Relaxed point defects in Sn3ZnO7 (P2/m)

Each is one defect in a periodic cell, named by the atoms that it adds and removes. Nearby atoms may have rearranged, and its site needn't be the most stable one. Unless it was free, the lattice is the bulk crystal's, which may come from another functional.

O in place of one Sn atom (O85Sn35Zn12, charge -4), loosely relaxed in r2SCAN:
132
Lattice="0 9.6563 0 -0.5514 0 10.7497 16.0288 0 0.4257" pbc="T T T"
O 4.635 4.896 0.619
O 4.618 1.583 0.693
O 4.635 8.033 0.715
O 1.863 0.008 0.817
O 1.867 3.225 0.823
O 1.834 6.435 0.846
Sn 5.87 0.009 1.063
Sn 5.864 6.437 1.139
Sn 5.809 3.224 1.153
Zn 2.792 4.83 1.224
Zn 2.757 8.047 1.209
O 9.502 0.012 1.271
O 9.502 3.223 1.272
O 9.524 6.446 1.282
Zn 2.777 1.617 1.366
O 7.111 1.608 1.564
O 15.466 1.615 1.607
O 15.447 4.83 1.599
O 7.127 4.851 1.577
O 7.136 8.036 1.553
O 15.451 8.055 1.6
Sn 8.922 1.619 2.489
Sn 8.95 4.834 2.474
Sn 8.958 8.055 2.473
O 5.011 3.415 2.933
O 5.288 9.383 3.01
O 5.169 6.459 3.133
O 13.55 0.02 3.212
O 13.549 3.211 3.215
O 13.541 6.443 3.203
O 2.274 1.613 3.286
O 10.758 1.616 3.315
O 10.772 4.832 3.329
O 10.776 8.056 3.331
O 2.601 4.889 3.358
O 2.646 8.019 3.36
O 4.92 1.014 3.484
Sn 14.836 1.615 3.52
Sn 14.787 4.83 3.505
O 0.003 6.446 3.53
Sn 14.786 8.058 3.505
O 0 3.253 3.603
O 0.003 9.633 3.604
Zn 11.673 0.017 3.661
O 8.378 3.244 3.668
Zn 11.671 3.217 3.66
Zn 11.671 6.442 3.66
O 8.368 6.451 3.679
O 8.377 9.644 3.669
Sn 4.659 4.768 4.249
Sn 4.627 8.034 4.344
Sn 1.878 0.031 4.48
Sn 1.879 3.203 4.465
Sn 1.789 6.438 4.484
O 6.463 4.849 5.238
O 6.538 1.633 5.306
O 6.453 8.043 5.273
O 3.649 3.472 5.437
O 3.766 6.401 5.365
O 14.118 1.614 5.499
O 14.102 4.846 5.494
O 14.098 8.042 5.493
O 3.613 9.327 5.495
Sn 7.676 0.058 5.599
Sn 7.684 3.197 5.609
O 1.175 4.842 5.613
Sn 7.716 6.445 5.613
O 1.162 8.034 5.602
O 1.29 1.615 5.688
O 11.679 3.235 5.843
O 11.646 6.444 5.839
O 11.677 9.653 5.842
O 9.089 1.62 6
O 9.005 4.828 5.992
O 8.996 8.07 5.995
Sn 13.663 0.001 6.678
Sn 13.665 3.229 6.677
Sn 13.647 6.443 6.688
Sn 10.776 4.831 6.942
Sn 10.771 8.057 6.938
Sn 10.809 1.616 6.964
Zn 3.84 0.008 7.423
Zn 3.842 3.218 7.375
Zn 3.835 6.436 7.489
O 15.415 0.01 7.626
O 15.414 3.219 7.628
O 7.168 3.257 7.603
Sn 0.706 4.828 7.618
O 7.16 6.434 7.567
O 15.401 6.442 7.636
Sn 0.702 8.055 7.614
O 7.172 9.653 7.585
Sn 0.731 1.616 7.651
O 12.788 1.615 7.775
O 12.774 4.837 7.772
O 12.772 8.049 7.771
O 4.709 4.829 7.933
O 1.928 6.444 7.883
O 4.716 8.045 7.932
O 4.676 1.617 7.963
O 1.93 3.237 7.95
O 1.924 9.646 7.956
O 10.354 3.234 8.131
O 10.326 6.444 8.11
O 10.357 9.654 8.131
Sn 6.516 1.628 8.732
Sn 6.538 8.048 8.742
Sn 6.51 4.834 8.788
O 0.019 1.615 9.531
O 0.028 4.84 9.523
O 0.025 8.045 9.521
O 8.425 1.617 9.578
O 8.425 4.841 9.601
O 8.436 8.05 9.585
O 6.087 0.005 9.943
Zn 12.783 1.614 10.019
O 6.059 3.217 9.997
Zn 12.78 4.826 9.992
O 6.09 6.459 9.975
Zn 12.778 8.054 9.99
Sn 9.626 0.008 10.104
Sn 9.622 3.226 10.105
Sn 9.634 6.444 10.106
O 13.691 0.003 10.308
O 13.695 3.223 10.31
O 13.676 6.441 10.306
O 10.894 1.618 10.418
O 10.896 4.835 10.422
O 10.896 8.054 10.426
Sn -0.502 0.004 10.738
Sn -0.497 3.226 10.741
Sn -0.521 6.442 10.736

O in place of one Sn atom (O85Sn35Zn12, charge -6), loosely relaxed in r2SCAN:
132
Lattice="0 9.6563 0 -0.5514 0 10.7497 16.0288 0 0.4257" pbc="T T T"
O 1.918 0.032 0.724
O 1.91 3.183 0.741
O 4.676 4.858 0.746
O 1.888 6.435 0.728
O 4.646 1.61 0.801
O 4.674 8.019 0.75
Zn 2.776 4.811 1.143
Zn 2.773 8.058 1.145
Sn 5.867 0.01 1.214
Sn 5.867 3.209 1.212
Sn 5.909 6.439 1.177
O 9.567 0.005 1.305
O 9.565 3.216 1.303
O 9.597 6.44 1.32
O 15.331 1.609 1.452
O 7.219 4.86 1.547
Zn 2.759 1.601 1.588
O 7.194 1.61 1.576
O 15.508 4.821 1.57
O 7.217 8.018 1.553
O 15.521 8.055 1.577
Sn 8.974 1.611 2.527
Sn 9.002 4.826 2.511
Sn 9.002 8.051 2.512
O 1.056 1.595 2.972
O 5.412 3.375 3.113
O 5.249 6.44 3.139
O 13.542 6.436 3.115
O 5.403 9.512 3.113
O 13.628 0.038 3.157
O 13.628 3.18 3.161
O 10.806 1.611 3.347
O 2.674 4.861 3.287
O 2.667 8.009 3.289
O 10.828 4.813 3.354
O 10.826 8.064 3.36
Sn 15.068 1.609 3.519
Sn 14.79 4.844 3.48
O 0.024 6.436 3.505
Sn 14.789 8.029 3.482
Zn 11.775 0.022 3.607
O 3.266 1.598 3.595
Zn 11.775 3.2 3.612
O 8.442 3.238 3.714
O 8.428 6.438 3.725
Zn 11.701 6.439 3.697
O 8.441 9.64 3.714
O -0.085 3.466 3.873
O -0.107 9.407 3.907
Sn 4.678 4.765 4.243
Sn 4.678 8.115 4.24
Sn 1.941 0.112 4.32
Sn 1.951 3.094 4.31
Sn 1.832 6.432 4.459
O 6.512 1.61 5.316
O 6.47 4.858 5.308
O 3.821 6.437 5.312
O 6.471 8.019 5.304
O 14.101 1.613 5.445
O 3.646 3.566 5.464
O 13.961 4.886 5.457
O 13.949 7.982 5.454
O 3.642 9.301 5.47
Sn 7.652 0.034 5.618
Sn 7.651 3.187 5.618
O 1.287 4.854 5.608
O 1.288 8.014 5.607
O 1.364 1.61 5.665
Sn 7.72 6.439 5.655
O 11.66 3.225 5.841
O 11.662 9.651 5.84
O 11.599 6.436 5.857
O 9.061 1.611 6.04
O 8.998 4.811 6.04
O 8.999 8.066 6.039
Sn 13.685 3.224 6.615
Sn 13.689 9.65 6.606
Sn 13.629 6.435 6.715
Sn 10.825 1.609 6.952
Sn 10.783 4.818 6.953
Sn 10.785 8.057 6.951
Zn 3.845 0 7.371
Zn 3.844 3.22 7.368
Zn 3.857 6.438 7.392
Sn 0.755 1.61 7.59
O 7.154 3.228 7.625
O 15.431 3.228 7.569
Sn 0.748 4.825 7.564
O 7.163 6.439 7.616
O 15.414 6.436 7.598
Sn 0.748 8.047 7.565
O 7.153 9.649 7.624
O 15.431 9.644 7.568
O 12.805 1.608 7.738
O 12.765 4.823 7.78
O 12.767 8.05 7.779
O 1.957 6.436 7.922
O 4.664 1.61 7.976
O 1.94 3.226 7.963
O 4.692 4.836 7.983
O 4.693 8.039 7.984
O 1.938 9.647 7.961
O 10.357 0.001 8.14
O 10.356 3.217 8.141
O 10.329 6.438 8.132
Sn 6.484 1.61 8.791
Sn 6.503 4.823 8.801
Sn 6.503 8.054 8.802
O -0.003 1.609 9.446
O 0.022 4.833 9.465
O 0.018 8.04 9.464
O 8.424 1.61 9.61
O 8.429 4.828 9.616
O 8.428 8.049 9.617
O 6.064 0.003 10.024
Zn 12.819 1.608 10.032
O 6.065 3.217 10.024
Zn 12.779 4.827 9.982
O 6.093 6.439 10.005
Zn 12.778 8.049 9.973
Sn 9.634 0.006 10.116
Sn 9.634 3.215 10.116
Sn 9.632 6.439 10.119
O 13.707 3.238 10.235
O 13.706 9.635 10.242
O 13.668 6.439 10.314
O 10.913 1.611 10.421
O 10.898 4.83 10.426
O 10.898 8.048 10.426
Sn -0.477 0.012 10.687
Sn -0.478 3.207 10.687
Sn -0.498 6.437 10.687

O in place of one Sn atom (O85Sn35Zn12, charge -3, atomic moments summing to 0.9 μB), loosely relaxed in r2SCAN:
132
Lattice="0 9.6563 0 -0.5514 0 10.7497 16.0288 0 0.4257" pbc="T T T"
O 4.639 4.91 0.641
O 4.623 1.587 0.734
O 1.862 0.002 0.797
O 1.871 3.229 0.798
O 1.839 6.439 0.824
O 4.638 8.07 0.775
Sn 5.894 0.025 1.044
Sn 5.823 3.241 1.141
Sn 5.866 6.459 1.148
Zn 2.782 4.835 1.204
Zn 2.745 8.047 1.208
O 9.492 0.013 1.265
Zn 2.754 1.616 1.311
O 9.495 3.225 1.268
O 9.513 6.452 1.279
O 7.108 1.616 1.582
O 15.477 1.612 1.607
O 15.458 4.826 1.6
O 7.125 4.866 1.579
O 7.119 8.065 1.594
O 15.457 8.052 1.599
Sn 8.935 1.62 2.485
Sn 8.956 4.836 2.474
Sn 8.966 8.06 2.479
O 5.038 3.412 2.933
O 5.172 6.473 3.147
O 5.248 9.493 3.067
O 13.557 0.016 3.214
O 13.558 3.208 3.22
O 13.549 6.436 3.207
O 2.392 1.585 3.302
O 10.766 1.617 3.311
O 10.775 4.832 3.324
O 10.783 8.059 3.33
O 2.619 4.878 3.359
O 2.669 8.009 3.378
Sn 14.84 1.611 3.519
Sn 14.798 4.821 3.506
O 0.012 6.441 3.522
Sn 14.79 8.053 3.504
O 4.991 1.105 3.569
O 0.026 3.237 3.586
O 0.017 9.63 3.59
Zn 11.682 0.019 3.655
O 8.371 3.241 3.663
Zn 11.678 3.219 3.652
Zn 11.676 6.442 3.652
O 8.372 6.451 3.677
O 8.372 9.651 3.667
Sn 4.659 4.765 4.248
Sn 4.618 8.01 4.387
Sn 1.874 0.021 4.481
Sn 1.897 3.182 4.459
Sn 1.786 6.422 4.485
O 6.464 4.844 5.228
O 6.464 8.042 5.249
O 6.532 1.614 5.294
O 3.666 3.454 5.429
O 3.759 6.388 5.383
O 14.123 1.611 5.497
O 14.106 4.839 5.493
O 14.1 8.041 5.492
O 3.638 9.368 5.476
Sn 7.7 0.046 5.602
Sn 7.68 3.194 5.597
O 1.179 4.822 5.607
Sn 7.723 6.436 5.607
O 1.175 8.028 5.603
O 1.292 1.607 5.68
O 11.672 3.23 5.842
O 11.645 6.441 5.839
O 11.67 9.655 5.841
O 9.081 1.622 5.997
O 9.006 4.819 5.99
O 9.002 8.063 5.997
Sn 13.657 0 6.675
Sn 13.66 3.224 6.674
Sn 13.643 6.44 6.684
Sn 10.781 4.829 6.942
Sn 10.782 8.055 6.942
Sn 10.812 1.616 6.963
Zn 3.831 0.01 7.439
Zn 3.835 3.218 7.389
Zn 3.822 6.428 7.518
O 15.413 0.004 7.618
Sn 0.721 1.611 7.644
O 15.41 3.212 7.624
O 7.155 3.253 7.583
Sn 0.698 4.821 7.614
O 7.149 6.428 7.556
O 15.4 6.436 7.627
Sn 0.693 8.049 7.614
O 7.168 9.652 7.572
O 12.786 1.613 7.774
O 12.772 4.833 7.772
O 12.771 8.048 7.773
O 1.925 3.23 7.945
O 1.917 6.439 7.889
O 4.713 8.043 7.915
O 1.92 9.641 7.948
O 4.668 1.617 7.969
O 4.697 4.825 7.956
O 10.344 0 8.121
O 10.343 3.231 8.125
O 10.318 6.442 8.106
Sn 6.514 1.63 8.716
Sn 6.536 8.045 8.724
Sn 6.504 4.833 8.786
O 0.01 1.612 9.523
O 0.017 4.836 9.515
O 0.013 8.043 9.516
O 8.412 1.617 9.572
O 8.412 4.842 9.596
O 8.422 8.05 9.581
O 6.08 0.003 9.927
Zn 12.771 1.614 10.036
O 6.061 3.213 9.991
Zn 12.766 4.824 10.019
O 6.076 6.47 9.976
Zn 12.765 8.052 10.021
Sn 9.617 0.009 10.095
Sn 9.612 3.226 10.098
Sn 9.624 6.445 10.101
O 13.676 0.003 10.316
O 13.68 3.222 10.32
O 13.663 6.439 10.317
O 10.878 1.618 10.414
O 10.878 4.835 10.42
O 10.879 8.056 10.422
Sn -0.512 0.001 10.73
Sn -0.505 3.223 10.732
Sn -0.527 6.438 10.728

O in place of one Sn atom (O85Sn35Zn12, charge -5, atomic moments summing to 0.9 μB), loosely relaxed in r2SCAN:
132
Lattice="0 9.6563 0 -0.5514 0 10.7497 16.0288 0 0.4257" pbc="T T T"
O 1.919 0.014 0.721
O 1.914 3.204 0.732
O 4.676 4.859 0.735
O 4.675 8.015 0.734
O 4.656 1.61 0.765
O 1.877 6.437 0.755
Zn 2.788 4.824 1.148
Zn 2.788 8.05 1.147
Sn 5.873 0.006 1.202
Sn 5.874 3.212 1.203
Sn 5.911 6.437 1.161
O 9.553 0.004 1.3
O 9.552 3.215 1.299
O 9.579 6.438 1.314
Zn 2.789 1.609 1.427
O 15.42 1.608 1.533
O 7.181 1.609 1.578
O 15.508 4.82 1.588
O 7.198 4.855 1.571
O 7.198 8.021 1.572
O 15.514 8.055 1.59
Sn 8.967 1.61 2.523
Sn 9 4.824 2.509
Sn 8.999 8.051 2.509
O 1.255 1.594 3.011
O 5.313 3.333 3.086
O 5.228 6.438 3.125
O 13.533 6.436 3.138
O 5.307 9.543 3.084
O 13.624 0.047 3.173
O 13.626 3.168 3.177
O 10.799 1.61 3.344
O 2.658 4.854 3.302
O 2.656 8.021 3.301
O 10.826 4.808 3.351
O 10.825 8.067 3.353
O 3.249 1.621 3.524
Sn 15.069 1.606 3.543
Sn 14.775 4.839 3.486
O 0.012 6.436 3.519
Sn 14.774 8.033 3.486
Zn 11.765 0.024 3.615
Zn 11.766 3.195 3.619
O 8.426 3.236 3.705
O 8.43 6.437 3.72
Zn 11.682 6.438 3.701
O 8.425 9.639 3.705
O -0.077 3.41 3.816
O -0.089 9.459 3.833
Sn 4.689 4.765 4.234
Sn 4.688 8.11 4.233
Sn 1.919 0.063 4.38
Sn 1.923 3.154 4.38
Sn 1.825 6.437 4.455
O 6.512 1.61 5.305
O 6.474 4.853 5.283
O 3.808 6.438 5.304
O 6.473 8.023 5.281
O 3.651 9.339 5.447
O 14.129 1.61 5.467
O 3.652 3.54 5.451
O 14 4.874 5.471
O 13.995 7.996 5.47
Sn 7.659 0.038 5.616
Sn 7.658 3.181 5.616
O 1.262 4.853 5.604
Sn 7.724 6.438 5.645
O 1.263 8.019 5.606
O 1.387 1.61 5.667
O 11.671 3.224 5.846
O 11.671 9.651 5.845
O 11.616 6.436 5.859
O 9.068 1.61 6.031
O 9.001 4.809 6.033
O 9.001 8.067 6.033
Sn 13.681 3.221 6.633
Sn 13.682 9.652 6.629
Sn 13.634 6.436 6.713
Sn 10.821 1.609 6.957
Sn 10.782 4.818 6.955
Sn 10.783 8.056 6.954
Zn 3.851 0.001 7.374
Zn 3.852 3.219 7.377
Zn 3.86 6.438 7.394
Sn 0.753 1.609 7.605
O 7.152 3.227 7.616
O 15.436 3.222 7.578
Sn 0.74 4.826 7.58
O 7.159 6.438 7.6
O 15.418 6.436 7.603
Sn 0.74 8.047 7.58
O 7.152 9.648 7.616
O 15.436 9.652 7.577
O 12.806 1.608 7.753
O 12.775 4.822 7.785
O 12.775 8.051 7.784
O 1.956 6.437 7.904
O 4.664 1.609 7.977
O 1.94 3.228 7.954
O 4.698 4.836 7.966
O 4.698 8.04 7.963
O 1.94 9.646 7.952
O 10.359 0 8.14
O 10.359 3.218 8.141
O 10.333 6.438 8.129
Sn 6.488 1.61 8.788
Sn 6.51 4.822 8.791
Sn 6.509 8.053 8.79
O -0.001 1.61 9.469
O 0.018 4.836 9.478
O 0.016 8.038 9.477
O 8.423 1.609 9.603
O 8.429 4.83 9.611
O 8.429 8.046 9.611
Zn 12.799 1.609 10.036
O 6.068 3.22 10.017
Zn 12.779 4.823 9.994
O 6.096 6.438 9.995
Zn 12.779 8.052 9.988
O 6.067 9.654 10.017
Sn 9.628 0.004 10.115
Sn 9.628 3.215 10.115
Sn 9.633 6.438 10.118
O 13.701 3.227 10.285
O 13.67 6.438 10.32
O 13.701 9.647 10.287
O 10.903 1.61 10.422
O 10.897 4.828 10.426
O 10.898 8.049 10.426
Sn -0.477 0.004 10.7
Sn -0.479 3.214 10.7
Sn -0.504 6.437 10.702

Zn in place of one O atom (O83Sn36Zn13, charge +2), loosely relaxed in r2SCAN:
132
Lattice="0 9.6563 0 -0.5514 0 10.7497 16.0288 0 0.4257" pbc="T T T"
Sn 16.008 0 0.446
Sn 16.013 3.22 0.45
Sn 16.013 6.435 0.45
O 4.588 1.541 0.593
O 4.589 8.113 0.597
O 4.583 4.828 0.714
O 1.82 0 0.873
O 1.79 3.212 0.932
O 1.79 6.445 0.932
Sn 5.832 3.216 1.009
Sn 5.833 6.438 1.009
Sn 5.904 0 1.114
Zn 2.697 4.829 1.148
O 9.427 0 1.176
Zn 2.714 1.616 1.164
O 9.437 3.218 1.173
O 9.436 6.437 1.173
Zn 2.715 8.041 1.167
O 7.066 1.625 1.536
O 7.057 4.827 1.516
O 7.066 8.031 1.537
O 15.426 1.606 1.635
O 15.442 4.828 1.65
O 15.426 8.049 1.635
Sn 8.97 1.616 2.392
Sn 8.941 4.827 2.385
Sn 8.97 8.04 2.392
O 5.127 0 3.037
O 5.116 3.187 2.998
O 5.119 6.466 2.999
O 13.53 9.655 3.246
O 10.758 1.612 3.279
O 13.549 3.237 3.276
O 10.734 4.828 3.274
O 13.549 6.418 3.277
O 10.758 8.043 3.279
O 2.705 1.559 3.442
O 2.696 4.828 3.417
O 2.706 8.097 3.443
Sn 14.742 1.617 3.522
Sn 14.742 8.038 3.522
O -0.008 -0.001 3.554
O 8.322 -0.001 3.561
O 0.053 3.195 3.605
O 8.327 3.215 3.574
Zn 11.652 3.229 3.635
Sn 14.805 4.828 3.554
O 8.326 6.44 3.574
Zn 11.652 6.427 3.636
O 0.054 6.461 3.605
Zn 11.649 0 3.652
Sn 4.7 1.614 4.215
Sn 4.691 4.826 4.168
Sn 4.701 8.041 4.213
Sn 1.728 0.001 4.453
Sn 1.831 3.219 4.52
Sn 1.832 6.436 4.521
O 6.499 1.605 5.147
O 6.481 4.827 5.105
O 6.5 8.05 5.147
O 3.85 3.225 5.32
O 3.851 6.431 5.32
Sn 7.803 0 5.512
O 14.197 1.602 5.539
Sn 7.768 3.224 5.517
O 14.209 4.828 5.549
Sn 7.769 6.431 5.517
O 14.197 8.054 5.539
O 1.459 1.571 5.729
O 1.371 4.828 5.703
O 1.46 8.085 5.729
O 11.696 0 5.821
O 11.694 3.219 5.821
O 11.693 6.436 5.821
O 9.033 1.61 5.932
O 9.018 4.828 5.945
O 9.032 8.046 5.932
Zn 4.292 0 6.549
Sn 13.704 -0.001 6.714
Sn 13.692 3.216 6.703
Sn 13.692 6.439 6.703
Sn 10.825 1.608 6.906
Sn 10.818 4.828 6.912
Sn 10.825 8.048 6.906
O 7.034 0 7.423
O 7.057 3.203 7.43
O 7.057 6.454 7.429
Zn 3.819 3.195 7.477
Zn 3.819 6.465 7.479
O 15.535 0 7.61
O 15.484 3.201 7.622
O 15.485 6.455 7.622
Sn 0.755 1.604 7.719
Sn 0.712 4.828 7.694
Sn 0.755 8.053 7.719
O 12.795 1.604 7.771
O 4.697 4.83 7.773
O 12.787 4.827 7.769
O 12.795 8.051 7.771
O 4.584 1.449 7.856
O 4.583 8.211 7.858
O 10.269 0 8.033
O 1.962 3.221 7.983
O 10.268 3.213 8.033
O 1.962 6.436 7.982
O 10.268 6.442 8.032
O 2.062 0.001 8.119
Sn 6.514 1.617 8.629
Sn 6.492 4.828 8.637
Sn 6.514 8.04 8.63
Zn 3.745 0.005 9.185
O 8.339 1.589 9.521
O 8.343 4.828 9.497
O 8.34 8.066 9.521
O 0.052 1.609 9.595
O 0.05 4.828 9.591
O 0.052 8.047 9.595
O 5.802 -0.001 9.822
O 5.936 3.198 9.821
O 5.937 6.457 9.821
Sn 9.608 0 10.021
Zn 12.74 1.612 10.026
Sn 9.585 3.219 10.011
Zn 12.733 4.828 10.028
Sn 9.585 6.437 10.011
Zn 12.74 8.043 10.026
O 13.664 -0.001 10.281
O 10.83 1.615 10.335
O 13.661 3.221 10.304
O 10.823 4.828 10.325
O 13.661 6.435 10.304
O 10.83 8.042 10.335

Zn in place of one O atom (O83Sn36Zn13, charge +4), loosely relaxed in r2SCAN:
132
Lattice="0 9.6563 0 -0.5514 0 10.7497 16.0288 0 0.4257" pbc="T T T"
Sn 0.06 6.437 0.04
O 2.129 0.17 0.418
O 2.13 3.047 0.416
O 4.704 4.785 0.775
O 1.938 6.437 0.81
O 4.704 8.091 0.774
Zn 2.788 4.774 1.022
Zn 2.789 8.099 1.021
Sn 5.88 6.437 1.079
O 9.359 0.01 1.237
O 9.359 3.208 1.237
Sn 6.119 3.379 1.188
Sn 6.119 9.496 1.188
O 9.55 6.438 1.276
O 6.954 1.61 1.62
Zn 1.896 1.61 1.695
O 15.878 1.609 1.714
O 15.699 4.769 1.671
O 7.19 4.953 1.689
O 7.19 7.922 1.69
O 15.7 8.104 1.672
Sn 9.021 1.609 2.501
Sn 9.082 4.843 2.51
Sn 9.082 8.033 2.51
O 5.112 0.024 2.993
O 5.111 3.194 2.993
O 5.149 6.438 3.043
O 13.651 0.022 3.179
O 13.651 3.196 3.179
O 13.648 6.437 3.153
O 10.835 1.61 3.299
O 10.884 4.812 3.326
O 10.884 8.064 3.327
O 2.683 1.609 3.436
O 2.713 4.794 3.39
O 2.714 8.082 3.391
Sn 14.846 4.825 3.516
Sn 14.845 8.05 3.516
O 0.129 0.009 3.559
O 8.335 0.006 3.64
Sn 14.851 1.61 3.557
O 0.13 3.21 3.559
O 8.336 3.212 3.64
O 0.091 6.438 3.587
Zn 11.768 0.022 3.655
Zn 11.768 3.198 3.654
O 8.483 6.437 3.712
Zn 11.769 6.438 3.663
Sn 4.719 1.61 4.202
Sn 4.695 4.832 4.205
Sn 4.695 8.043 4.205
Sn 1.869 6.438 4.477
Sn 1.863 3.249 4.551
Sn 1.863 9.626 4.55
O 6.456 1.609 5.181
O 6.466 4.819 5.154
O 6.466 8.056 5.154
O 3.859 0.033 5.343
O 3.858 3.185 5.343
O 3.832 6.437 5.318
O 14.202 1.61 5.538
O 14.144 4.827 5.482
O 14.144 8.048 5.482
Sn 7.73 0.004 5.602
O 1.349 1.609 5.647
Sn 7.73 3.214 5.602
Sn 7.745 6.438 5.587
O 1.406 4.836 5.712
O 1.407 8.039 5.713
O 11.658 0.007 5.832
O 11.656 3.212 5.832
O 11.664 6.438 5.84
O 8.986 1.609 5.986
O 8.979 4.806 6.019
O 8.979 8.07 6.019
Sn 13.608 3.235 6.668
Sn 13.659 6.437 6.681
Sn 13.609 9.641 6.669
Sn 10.776 1.61 6.944
Sn 10.785 4.832 6.952
Sn 10.786 8.044 6.952
Zn 3.798 0.007 7.488
O 6.946 0.052 7.507
Sn 0.515 1.61 7.485
Zn 3.796 3.211 7.492
O 6.945 3.167 7.506
Zn 3.809 6.437 7.514
O 7.064 6.438 7.493
O 15.406 3.271 7.58
O 15.453 6.437 7.598
O 15.408 9.604 7.58
Sn 0.71 4.839 7.662
Sn 0.709 8.036 7.663
O 12.783 1.61 7.776
O 12.781 4.833 7.779
O 12.782 8.042 7.779
O 4.666 4.812 7.873
O 4.667 8.062 7.872
O 1.88 0.107 8.021
O 1.879 3.112 8.018
O 1.934 6.438 7.984
O 10.277 0.005 8.084
O 10.277 3.215 8.083
O 10.273 6.438 8.087
O 4.336 1.608 8.423
Sn 6.489 4.833 8.694
Sn 6.489 8.042 8.694
Sn 6.435 1.61 8.78
O 0.023 1.608 9.467
O 0.04 4.844 9.546
O 0.04 8.032 9.547
O 8.331 1.609 9.565
O 8.344 4.824 9.56
O 8.344 8.052 9.56
Zn 2.25 1.601 9.73
O 5.984 6.437 9.915
Zn 12.685 1.609 9.998
O 5.981 3.225 9.988
O 5.981 9.65 9.988
Sn 9.572 0.002 10.068
Sn 9.571 3.217 10.067
Zn 12.731 4.842 10.07
Sn 9.587 6.438 10.073
Zn 12.731 8.032 10.069
O 13.637 0.02 10.398
O 10.81 1.61 10.405
O 13.638 3.199 10.396
O 10.829 4.816 10.381
O 10.829 8.059 10.382
O 13.676 6.438 10.455
Sn -0.535 3.241 10.661
Sn -0.537 9.634 10.663

Zn in place of one Sn atom (O84Sn35Zn13, charge -2), relaxed in r2SCAN:
132
Lattice="0 9.6563 0 -0.5514 0 10.7497 16.0288 0 0.4257" pbc="T T T"
O 1.831 0.004 0.847
O 4.622 1.609 0.752
O 1.831 3.214 0.847
O 4.631 4.844 0.754
O 1.822 6.437 0.838
O 4.631 8.03 0.755
Sn 5.852 0.003 1.15
Sn 5.852 3.216 1.149
Sn 5.875 6.437 1.12
Zn 2.746 4.827 1.166
Zn 2.746 8.047 1.165
O 9.495 0 1.268
Zn 2.752 1.61 1.281
O 9.495 3.219 1.268
O 9.498 6.438 1.271
O 7.115 1.61 1.596
O 15.448 1.609 1.603
O 7.114 4.837 1.604
O 15.444 4.827 1.599
O 7.114 8.038 1.605
O 15.444 8.046 1.599
Sn 8.952 1.609 2.481
Sn 8.964 4.826 2.477
Sn 8.964 8.048 2.477
O 5.166 3.239 3.069
O 5.187 6.437 3.103
O 5.167 9.636 3.07
O 13.564 0.004 3.234
O 13.564 3.213 3.234
O 13.562 6.437 3.228
O 10.777 1.609 3.315
O 10.783 4.828 3.321
O 10.783 8.047 3.322
O 2.622 1.609 3.372
O 2.676 4.851 3.366
O 2.676 8.024 3.366
Sn 14.82 1.609 3.517
Sn 14.805 4.824 3.51
O 0.041 6.437 3.543
Sn 14.805 8.05 3.51
O 0.05 3.226 3.565
O 0.05 9.649 3.565
Zn 11.679 0.003 3.654
O 8.377 3.226 3.673
Zn 11.679 3.216 3.654
O 8.375 6.437 3.679
Zn 11.681 6.438 3.653
O 8.377 9.649 3.673
Zn 4.742 1.609 4.183
Sn 4.677 4.789 4.221
Sn 4.677 8.085 4.222
Sn 1.878 0.019 4.469
Sn 1.879 3.198 4.469
Sn 1.832 6.438 4.476
O 6.475 1.609 5.221
O 6.46 4.836 5.22
O 6.46 8.038 5.22
O 3.806 6.437 5.328
O 3.766 3.3 5.354
O 3.765 9.573 5.354
O 14.136 1.609 5.502
O 14.13 4.83 5.501
O 14.13 8.044 5.501
Sn 7.684 0.026 5.595
Sn 7.684 3.193 5.595
O 1.272 4.827 5.62
Sn 7.722 6.437 5.608
O 1.27 8.047 5.62
O 1.292 1.609 5.653
O 11.661 3.221 5.838
O 11.651 6.438 5.837
O 11.661 9.654 5.838
O 9.028 1.61 5.995
O 8.997 4.815 5.996
O 8.997 8.059 5.996
Sn 13.653 0 6.678
Sn 13.653 3.218 6.678
Sn 13.646 6.437 6.68
Sn 10.79 1.61 6.948
Sn 10.779 4.825 6.941
Sn 10.779 8.049 6.941
Zn 3.83 0.003 7.403
Zn 3.83 3.215 7.403
Zn 3.828 6.437 7.466
O 7.129 6.438 7.549
O 7.127 0.001 7.56
O 15.42 0 7.61
Sn 0.712 1.609 7.635
O 7.127 3.218 7.56
O 15.421 3.218 7.61
Sn 0.702 4.825 7.621
O 15.42 6.437 7.606
Sn 0.702 8.049 7.621
O 12.776 1.609 7.768
O 12.771 4.828 7.766
O 12.771 8.045 7.766
O 4.671 1.609 7.932
O 1.93 3.225 7.911
O 4.695 4.826 7.899
O 1.928 6.437 7.888
O 4.695 8.048 7.899
O 1.93 9.65 7.911
O 10.323 3.22 8.11
O 10.307 6.437 8.099
O 10.323 9.655 8.109
Sn 6.502 4.823 8.745
Sn 6.502 8.052 8.745
Sn 6.486 1.609 8.756
O 0.026 1.609 9.527
O 0.031 4.829 9.524
O 0.031 8.045 9.525
O 8.392 1.609 9.578
O 8.396 4.83 9.58
O 8.396 8.045 9.58
Zn 12.752 1.609 10.026
O 6.03 3.224 9.974
Zn 12.75 4.824 10.018
O 6.035 6.437 9.952
Zn 12.75 8.049 10.02
O 6.031 9.65 9.975
Sn 9.601 0.001 10.091
Sn 9.601 3.218 10.091
Sn 9.605 6.438 10.09
O 13.672 -0.001 10.299
O 13.672 3.218 10.298
O 13.665 6.437 10.291
O 10.863 1.61 10.405
O 10.863 4.829 10.407
O 10.863 8.047 10.407
Sn -0.527 0.001 10.731
Sn -0.527 3.218 10.731
Sn -0.539 6.437 10.726
